Relaxed structures: Cmcm CaSO4(001) on R-3 MgPSe3(0001)

5 cells of CaSO4(001) on 3 of MgPSe3(0001), with [010] along [1-210]; the film is strained by +3.4% and −4.4% in the plane and −0.3% along its normal. The learned potential PET-MAD placed the film on the substrate, for up to three pairs of terminations. DFT then relaxed up to 6 Å on each side of the interface, with the rest of the substrate held and the rest of the film rigid, and the same atoms of each slab alone.

The interface (30 Ca, 18 Mg, 120 O, 18 P, 30 S and 54 Se atoms), relaxed in r2SCAN+rVV10:
270
Lattice="6.3918 0 0 -3.1959 16.6064 0 0 0 53.76" pbc="T T F"
Se 4.251 0.018 7.319
Se 1.085 1.837 7.319
Se 4.244 3.675 7.319
Se 1.055 5.553 7.319
Se 4.281 7.373 7.319
Se 1.048 9.21 7.319
Se 4.251 11.089 7.319
Se 1.085 12.908 7.319
Se -2.148 14.746 7.319
P 3.195 1.844 7.921
P -0.001 7.38 7.921
P 3.195 12.915 7.921
Mg 6.388 0.001 9.043
Mg -0.004 3.691 9.026
Mg 3.192 5.537 9.043
Mg 3.192 9.227 9.026
Mg -0.004 11.072 9.043
Mg -0.004 14.762 9.026
P 3.195 1.847 10.135
P -0.001 7.382 10.135
P 3.195 12.918 10.135
Se 2.148 0.017 10.74
Se 5.304 1.856 10.743
Se 2.131 3.669 10.74
Se -1.048 5.552 10.74
Se 2.108 7.391 10.743
Se -1.065 9.204 10.74
Se 2.148 11.088 10.74
Se -1.088 12.927 10.743
Se 2.131 14.739 10.74
Se 1.035 1.837 14.027
Se 4.269 3.72 14.027
Se 1.087 5.513 14.027
Se 4.231 7.373 14.027
Se 1.073 9.256 14.027
Se -2.109 11.049 14.027
Se 1.035 12.908 14.027
Se -2.122 14.791 14.027
Se 1.087 16.584 14.027
P 0 0 14.631
P 3.196 5.535 14.631
P 0 11.071 14.631
Mg 3.196 1.845 15.714
Mg 0 7.381 15.714
Mg 3.196 12.916 15.714
Mg 0 3.69 15.764
Mg 3.196 9.226 15.764
Mg 0 14.761 15.764
P 0 0 16.847
P 3.196 5.535 16.847
P 0 11.071 16.847
Se 2.109 0.022 17.451
Se 5.318 1.815 17.451
Se 2.161 3.698 17.451
Se 5.305 5.558 17.451
Se 2.122 7.351 17.451
Se -1.035 9.234 17.451
Se 2.109 11.093 17.451
Se -1.073 12.886 17.451
Se 2.161 14.769 17.451
Se 1.022 1.852 20.738
Se 4.228 3.674 20.701
Se 1.003 5.528 20.738
Se 1.063 9.159 20.742
Se 4.2 11.029 20.696
Se 1.03 12.961 20.7
Se 4.244 7.385 20.767
Se -2.131 14.79 20.752
Se 1.029 16.6 20.77
P -0.054 3.685 21.3
P 3.171 9.205 21.352
P -0.022 14.77 21.36
Mg 3.153 5.515 22.448
Mg -0.03 11.061 22.362
Mg 3.168 12.911 22.392
Mg 6.362 0.006 22.489
Mg 3.151 1.853 22.464
Mg -0.031 7.365 22.507
P -0.062 3.684 23.506
P 3.172 9.259 23.577
P -0.019 14.718 23.586
Se 2.024 3.69 24.15
Se 2.068 11.084 24.087
Se -1.104 12.88 24.094
Se 5.285 1.873 24.152
Se 5.28 5.492 24.156
Se 2.149 7.416 24.212
Se -1.099 9.268 24.159
Se 2.103 14.724 24.165
Se -1.057 16.554 24.216
O 0.171 0.301 26.749
O 3.516 3.755 26.711
O 0.164 7.176 26.743
O 3.44 10.229 26.743
O 0.223 13.897 26.746
O 1.598 11.579 27.628
O -1.599 12.527 27.645
O 1.607 2.571 27.684
O 1.6 4.919 27.694
O 4.769 1.605 27.784
S 2.519 3.747 27.778
O 4.765 5.893 27.808
S 2.484 10.401 27.835
S -0.718 13.708 27.849
Ca 2.41 0.404 27.89
S 5.668 0.427 27.897
Ca 5.665 3.749 27.87
S -0.726 7.072 27.897
Ca 2.406 7.087 27.889
O 1.547 9.248 27.93
Ca -0.762 10.375 27.88
Ca 2.424 13.73 27.882
O 4.744 8.234 27.997
O -1.659 14.855 27.968
O 1.55 15.873 28.013
O 0.127 0.538 29.109
O 3.242 3.743 29.071
O 0.129 6.981 29.107
O 3.261 10.548 29.089
O 0.078 13.554 29.09
O 2.756 0.43 30.162
O -0.431 3.742 30.155
O 2.755 7.054 30.162
O -0.441 10.397 30.158
O 2.754 13.692 30.16
Ca 3.608 3.754 31.344
O 1.332 9.219 31.345
S 0.433 10.393 31.349
S 3.629 13.704 31.349
O -1.879 14.89 31.349
O 1.335 15.86 31.35
Ca 0.426 0.432 31.37
S 3.632 0.428 31.351
O 4.514 1.613 31.364
O 1.337 2.573 31.359
S 0.437 3.746 31.352
O 1.32 4.93 31.363
O 4.531 5.892 31.358
Ca 0.426 7.074 31.369
S 3.631 7.064 31.35
O 4.513 8.251 31.354
Ca 3.611 10.396 31.354
O 1.317 11.576 31.367
O -1.862 12.533 31.363
Ca 0.417 13.717 31.357
O 2.744 0.415 32.53
O -0.452 3.736 32.53
O 2.744 7.058 32.53
O -0.452 10.379 32.53
O 2.744 13.7 32.53
O 0.071 0.507 33.653
O 3.266 3.829 33.653
O 0.071 7.15 33.653
O 3.266 10.471 33.653
O 0.071 13.792 33.653
Ca 2.374 0.407 34.828
S 5.572 0.451 34.828
O 4.616 1.585 34.83
O 1.548 2.556 34.827
Ca 5.57 3.728 34.828
S 2.377 3.773 34.828
O 1.42 4.907 34.83
O 4.744 5.877 34.827
Ca 2.374 7.05 34.828
S -0.819 7.094 34.828
O 4.616 8.228 34.83
O 1.548 9.198 34.827
Ca -0.821 10.371 34.828
S 2.377 10.415 34.828
O 1.42 11.549 34.83
O -1.648 12.52 34.827
S -0.819 13.736 34.828
Ca 2.374 13.692 34.828
O -1.776 14.87 34.83
O 1.548 15.841 34.827
O 0.071 0.509 36.004
O 3.267 3.83 36.004
O 0.071 7.151 36.004
O 3.267 10.473 36.004
O 0.071 13.794 36.004
O 2.743 0.415 37.127
O -0.453 3.737 37.127
O 2.743 7.058 37.127
O -0.453 10.379 37.127
O 2.743 13.701 37.127
Ca 0.437 0.512 38.303
S 3.634 0.468 38.303
O 4.464 1.686 38.305
O 1.391 2.653 38.303
S 0.439 3.789 38.303
Ca 3.633 3.833 38.303
O 1.268 5.007 38.305
O 4.587 5.974 38.303
S 3.634 7.111 38.303
Ca 0.437 7.154 38.303
O 4.464 8.328 38.305
O 1.391 9.295 38.303
S 0.439 10.432 38.303
Ca 3.633 10.476 38.303
O 1.268 11.65 38.305
O -1.805 12.617 38.303
Ca 0.437 13.797 38.303
S 3.634 13.753 38.303
O -1.928 14.971 38.305
O 1.391 15.938 38.303
O 2.744 0.415 39.478
O -0.452 3.736 39.478
O 2.744 7.058 39.478
O -0.452 10.379 39.478
O 2.744 13.7 39.478
O 0.071 0.507 40.601
O 3.266 3.829 40.601
O 0.071 7.15 40.601
O 3.266 10.471 40.601
O 0.071 13.792 40.601
Ca 2.395 0.492 41.786
S 5.575 0.499 41.78
O 4.678 1.672 41.778
O 1.497 2.637 41.773
S 2.38 3.82 41.78
Ca 5.591 3.813 41.786
O 1.482 4.993 41.778
O 4.693 5.958 41.773
S -0.816 7.141 41.78
Ca 2.395 7.134 41.786
O 4.678 8.314 41.778
O 1.497 9.28 41.773
Ca -0.801 10.456 41.786
S 2.38 10.463 41.78
O 1.482 11.635 41.778
O -1.699 12.601 41.773
S -0.816 13.784 41.78
Ca 2.395 13.777 41.786
O -1.714 14.957 41.778
O 1.497 15.922 41.773
O 0.058 0.501 42.97
O 3.254 3.822 42.97
O 0.059 7.144 42.97
O 3.254 10.465 42.97
O 0.058 13.786 42.97
O 2.735 0.497 44.064
O -0.461 3.818 44.064
O 2.735 7.14 44.064
O -0.461 10.461 44.064
O 2.735 13.782 44.064
Ca 0.415 0.499 45.23
Ca 3.611 3.821 45.23
Ca 0.416 7.142 45.23
Ca 3.611 10.463 45.23
Ca 0.415 13.784 45.23
S 3.545 0.499 45.313
O 4.461 1.671 45.331
O 1.266 2.647 45.333
S 0.349 3.82 45.313
O 1.265 4.993 45.331
O 4.462 5.969 45.333
S 3.545 7.141 45.313
O 4.461 8.314 45.331
O 1.266 9.29 45.333
S 0.35 10.463 45.313
O 1.265 11.635 45.331
O -1.93 12.611 45.333
S 3.545 13.784 45.313
O -1.931 14.957 45.331
O 1.266 15.933 45.333
O 2.624 0.499 46.443
O -0.572 3.821 46.443
O 2.624 7.142 46.443
O -0.572 10.463 46.443
O 2.624 13.784 46.443

The strained slab of Cmcm CaSO4(001) alone (30 Ca, 120 O and 30 S atoms), relaxed in r2SCAN+rVV10:
180
Lattice="6.3918 0 0 -3.1959 16.6064 0 0 0 33.6" pbc="T T F"
O 0.195 0.431 6.921
O 3.39 3.751 6.922
O 0.195 7.071 6.921
O 3.39 10.395 6.922
O 0.194 13.713 6.922
O 4.751 1.6 8.04
O 1.558 2.576 8.042
O 1.555 4.922 8.041
O 4.754 5.897 8.042
O 4.751 8.243 8.037
O 1.558 9.218 8.039
O 1.555 11.564 8.042
O -1.638 12.54 8.043
O -1.641 14.886 8.038
O 1.558 15.861 8.039
Ca 2.404 0.427 8.139
S 5.67 0.429 8.055
Ca 5.6 3.749 8.139
S 2.474 3.75 8.056
S -0.722 7.071 8.055
Ca 2.404 7.07 8.139
Ca -0.792 10.391 8.139
S 2.474 10.393 8.056
S -0.722 13.714 8.056
Ca 2.404 13.713 8.139
O 0.092 0.429 9.3
O 3.288 3.752 9.301
O 0.092 7.074 9.3
O 3.288 10.392 9.3
O 0.092 13.718 9.3
O 2.752 0.42 10.396
O -0.444 3.741 10.396
O 2.752 7.063 10.396
O -0.444 10.384 10.396
O 2.752 13.705 10.396
Ca 0.412 0.432 11.582
S 3.63 0.425 11.584
O 4.512 1.61 11.588
O 1.333 2.573 11.584
S 0.434 3.746 11.584
Ca 3.609 3.754 11.583
O 1.316 4.931 11.588
O 4.529 5.894 11.583
Ca 0.412 7.075 11.582
S 3.63 7.067 11.584
O 4.512 8.252 11.588
O 1.333 9.215 11.584
S 0.434 10.388 11.584
Ca 3.608 10.396 11.582
O 1.316 11.573 11.588
O -1.863 12.537 11.583
Ca 0.413 13.717 11.582
S 3.63 13.71 11.584
O -1.88 14.895 11.588
O 1.333 15.858 11.584
O 2.746 0.415 12.764
O -0.45 3.736 12.764
O 2.746 7.057 12.764
O -0.45 10.379 12.764
O 2.746 13.7 12.764
O 0.072 0.507 13.887
O 3.268 3.829 13.887
O 0.072 7.15 13.887
O 3.268 10.471 13.887
O 0.072 13.792 13.887
Ca 2.376 0.407 15.062
S 5.574 0.451 15.062
O 4.618 1.585 15.064
O 1.55 2.556 15.061
Ca 5.572 3.728 15.062
S 2.378 3.772 15.062
O 1.422 4.907 15.064
O 4.745 5.877 15.061
Ca 2.376 7.05 15.062
S -0.817 7.094 15.062
O 4.618 8.228 15.064
O 1.55 9.198 15.061
Ca -0.82 10.371 15.062
S 2.378 10.415 15.062
O 1.422 11.549 15.064
O -1.646 12.519 15.061
S -0.818 13.736 15.062
Ca 2.376 13.692 15.062
O -1.774 14.87 15.064
O 1.55 15.841 15.061
O 0.073 0.509 16.238
O 3.269 3.83 16.238
O 0.073 7.151 16.238
O 3.269 10.472 16.238
O 0.073 13.794 16.238
O 2.745 0.415 17.36
O -0.451 3.737 17.36
O 2.745 7.058 17.36
O -0.451 10.379 17.36
O 2.745 13.7 17.36
Ca 0.439 0.512 18.537
S 3.636 0.468 18.537
O 4.466 1.686 18.539
O 1.393 2.653 18.537
S 0.44 3.789 18.537
Ca 3.635 3.833 18.537
O 1.27 5.007 18.539
O 4.589 5.974 18.537
S 3.636 7.111 18.537
Ca 0.439 7.154 18.537
O 4.466 8.328 18.539
O 1.393 9.295 18.537
S 0.44 10.432 18.537
Ca 3.635 10.476 18.537
O 1.27 11.649 18.539
O -1.803 12.617 18.537
Ca 0.439 13.797 18.537
S 3.636 13.753 18.537
O -1.926 14.971 18.539
O 1.393 15.938 18.537
O 2.746 0.415 19.712
O -0.45 3.736 19.712
O 2.746 7.057 19.712
O -0.45 10.379 19.712
O 2.746 13.7 19.712
O 0.072 0.507 20.835
O 3.268 3.829 20.835
O 0.072 7.15 20.835
O 3.268 10.471 20.835
O 0.072 13.792 20.835
Ca 2.397 0.492 22.02
S 5.577 0.499 22.014
O 4.68 1.672 22.012
O 1.499 2.637 22.007
S 2.381 3.82 22.014
Ca 5.593 3.813 22.02
O 1.484 4.993 22.012
O 4.695 5.958 22.007
S -0.814 7.141 22.014
Ca 2.397 7.134 22.02
O 4.68 8.314 22.012
O 1.499 9.28 22.007
Ca -0.799 10.456 22.02
S 2.381 10.463 22.014
O 1.484 11.635 22.012
O -1.697 12.601 22.007
S -0.814 13.784 22.014
Ca 2.397 13.777 22.02
O -1.712 14.957 22.012
O 1.499 15.922 22.007
O 0.06 0.501 23.204
O 3.256 3.822 23.204
O 0.06 7.144 23.204
O 3.256 10.465 23.204
O 0.06 13.786 23.204
O 2.737 0.497 24.298
O -0.459 3.818 24.298
O 2.737 7.14 24.298
O -0.459 10.461 24.298
O 2.737 13.782 24.298
Ca 0.417 0.499 25.464
S 3.547 0.498 25.547
S 0.351 3.82 25.547
Ca 3.613 3.821 25.464
Ca 0.417 7.142 25.464
S 3.547 7.141 25.547
S 0.351 10.462 25.547
Ca 3.613 10.463 25.464
Ca 0.417 13.784 25.464
S 3.547 13.784 25.547
O 4.463 1.671 25.565
O 1.268 2.647 25.567
O 1.267 4.993 25.565
O 4.463 5.969 25.567
O 4.463 8.314 25.565
O 1.267 9.29 25.567
O 1.267 11.635 25.565
O -1.928 12.611 25.567
O -1.929 14.956 25.565
O 1.267 15.932 25.567
O 2.626 0.499 26.677
O -0.57 3.821 26.677
O 2.626 7.142 26.677
O -0.57 10.463 26.677
O 2.625 13.784 26.677
